Relaxed structures: CdTe/Zn0.375Cd0.625Te on CdTe(110)

Each layer is strained to the substrate's lattice, and an alloy is one quasirandom cell.

A superlattice of the two layers (Cd52Te64Zn12), relaxed in r2SCAN:
128
Lattice="9.232 0 0 0 13.056 0 0 0 36.0632" pbc="T T T"
Te 2.3 4.804 1.062
Cd 0.018 6.488 1.142
Cd 0.012 0.012 1.181
Cd 4.597 0.013 1.162
Cd 4.586 6.482 1.186
Te 2.301 11.408 1.207
Te 6.925 11.438 1.164
Te 6.92 4.894 1.256
Cd 2.307 3.245 3.439
Te 0.002 8.135 3.448
Te 0 1.612 3.51
Te 4.612 1.608 3.5
Cd 6.921 3.233 3.533
Te 4.609 8.136 3.484
Cd 2.306 9.772 3.505
Cd 6.921 9.775 3.464
Te 2.306 4.877 5.757
Te 6.923 4.888 5.817
Cd 0.001 6.516 5.775
Cd 4.612 6.513 5.799
Te 2.306 11.4 5.81
Te 6.924 11.392 5.788
Cd 4.615 13.027 5.801
Cd 9.23 13.029 5.812
Te 0.001 1.613 8.113
Te 4.614 1.617 8.096
Cd 6.925 3.244 8.111
Cd 2.306 3.252 8.081
Te 0.001 8.133 8.098
Te 4.614 8.137 8.113
Cd 2.306 9.766 8.111
Cd 6.925 9.766 8.102
Te 2.306 4.869 10.406
Te 6.925 4.88 10.41
Cd 0.003 6.51 10.418
Cd 4.613 6.505 10.423
Te 2.308 11.405 10.409
Te 6.925 11.402 10.409
Cd 0.001 13.038 10.424
Cd 4.616 13.034 10.398
Te 0.001 1.601 12.743
Te 4.617 1.608 12.704
Cd 2.307 3.243 12.724
Cd 6.927 3.238 12.704
Te 0.002 8.138 12.733
Te 4.616 8.137 12.733
Cd 2.309 9.769 12.709
Cd 6.925 9.77 12.718
Te 2.305 4.884 15.032
Te 6.931 4.892 14.987
Te 2.309 11.385 15.021
Te 6.927 11.373 15.046
Cd 4.621 13.021 15.003
Cd 0.003 6.525 15.06
Cd 4.617 6.521 15.057
Cd -0.001 13.025 15.057
Te 4.62 1.672 17.259
Cd 6.951 3.275 17.302
Cd 2.294 9.739 17.323
Te 0.005 1.592 17.386
Cd 2.291 3.283 17.369
Te 0.01 8.061 17.445
Te 4.612 8.1 17.414
Cd 6.945 9.741 17.371
Zn 0.029 0.041 19.539
Cd 4.605 0.014 19.547
Te 6.923 5.105 19.47
Zn 4.598 6.499 19.54
Te 2.201 11.537 19.509
Te 2.311 5.019 19.636
Zn 0.02 6.481 19.592
Te 7.045 11.571 19.55
Te 0.115 1.718 21.61
Te 4.622 8.114 21.637
Te 4.508 1.841 21.714
Zn 2.276 3.342 21.727
Cd 6.964 3.3 21.652
Cd 2.271 9.711 21.673
Cd 6.974 9.733 21.713
Te 0.007 7.994 21.782
Cd 0.036 0.055 23.921
Cd 4.579 0.064 23.927
Te 7.032 4.986 23.919
Cd 4.571 6.44 23.932
Te 2.311 11.415 23.923
Te 6.922 11.487 23.945
Te 2.188 4.83 23.963
Zn 0.029 6.446 23.959
Te 4.505 1.831 26.143
Te 0.01 7.989 26.145
Te 0.112 1.716 26.229
Zn 2.275 3.333 26.189
Cd 6.959 3.29 26.177
Te 4.614 8.106 26.231
Cd 2.271 9.715 26.18
Cd 6.969 9.737 26.185
Cd 4.586 0.048 28.349
Zn 0.038 0.084 28.333
Te 2.307 4.954 28.336
Te 6.918 5.108 28.342
Zn 0.027 6.46 28.335
Zn 4.585 6.482 28.332
Te 2.19 11.543 28.342
Te 7.046 11.605 28.342
Te 0.111 1.731 30.421
Te 4.613 8.108 30.427
Te 4.504 1.841 30.549
Zn 2.275 3.343 30.488
Cd 6.957 3.3 30.515
Te 0.01 7.984 30.525
Cd 2.27 9.713 30.503
Cd 6.97 9.734 30.498
Cd 0.033 0.057 32.714
Te 2.191 4.826 32.729
Zn 0.03 6.446 32.714
Cd 4.567 6.432 32.719
Te 2.307 11.43 32.747
Te 6.92 11.502 32.726
Cd 4.576 0.066 32.758
Te 7.028 4.989 32.782
Te 0.004 8.058 34.84
Zn 2.278 3.29 34.937
Te 0.102 1.735 34.994
Te 4.499 1.781 35.007
Cd 6.936 3.266 35.018
Te 4.617 8.146 34.97
Cd 2.281 9.734 34.998
Cd 6.954 9.753 34.95
